Relaxed surfaces of BiAg3Se4 (I-42m)

Miller indices refer to the conventional cell with roughly a = 6.2 Å, c = 11.8 Å. A slab's termination, or an adsorbate's site, needn't be the most stable one. Unless it was free, the lattice is the bulk crystal's, which may come from another functional.

A (102) slab (12 Ag, 4 Bi and 16 Se atoms), relaxed in r2SCAN+rVV10 with the first 16 atoms held:
32
Lattice="6.0714 0 0 0 17.1124 0 0 0 21.0136" pbc="T T F"
Ag 0 4.218 9.437
Se 4.51 6.289 9.43
Bi 0 8.496 9.437
Se 4.51 10.703 9.445
Ag 0 12.774 9.437
Se 4.597 14.906 9.369
Ag 0 17.052 9.437
Se 4.597 2.086 9.506
Se 1.561 4.196 11.508
Ag 3.036 2.064 11.576
Ag 3.036 6.342 11.576
Se 1.561 8.488 11.645
Ag 3.036 10.62 11.576
Se 1.475 12.691 11.569
Bi 3.036 14.898 11.576
Se 1.475 17.105 11.584
Bi 3.269 2.087 7.144
Se 1.33 0.259 7.182
Se 1.515 4.068 7.309
Se 1.525 8.585 7.277
Se 1.51 13.071 7.367
Ag 2.505 6.304 7.837
Ag 2.438 10.877 7.954
Ag 2.508 15.305 7.991
Ag 5.544 8.089 13.023
Ag 5.473 12.517 13.059
Ag 5.541 17.09 13.177
Se 4.546 10.323 13.647
Se 4.551 2.214 13.704
Se 4.56 14.809 13.737
Se 4.366 6.023 13.832
Bi 0.233 4.194 13.87

A (102) slab (12 Ag, 4 Bi and 16 Se atoms), relaxed in r2SCAN+rVV10 with the first 16 atoms held:
32
Lattice="6.0714 0 0 0 17.1124 0 0 0 21.0136" pbc="T T F"
Se 1.33 0.259 5.932
Bi 3.269 2.087 5.894
Se 1.525 8.585 6.027
Se 1.515 4.068 6.059
Se 1.51 13.071 6.117
Ag 2.505 6.304 6.587
Ag 2.438 10.877 6.704
Ag 2.508 15.305 6.741
Se 4.597 14.906 8.119
Ag 0 4.218 8.187
Se 4.51 6.289 8.18
Bi 0 8.496 8.187
Se 4.51 10.703 8.195
Ag 0 12.774 8.187
Ag 0 17.052 8.187
Se 4.597 2.086 8.256
Se 1.578 0.147 10.29
Se 1.508 4.342 10.276
Se 1.73 8.486 10.335
Bi 2.915 14.887 10.276
Ag 3.078 2.289 10.384
Se 1.445 12.527 10.383
Ag 3.262 6.283 10.474
Ag 3.248 10.635 10.547
Ag 5.562 0.055 11.774
Ag 5.804 8.114 11.801
Ag 5.421 12.505 11.841
Se 4.576 14.869 12.33
Se 4.603 2.28 12.486
Se 4.705 10.269 12.584
Bi 0.303 4.245 12.69
Se 4.505 6.154 12.735
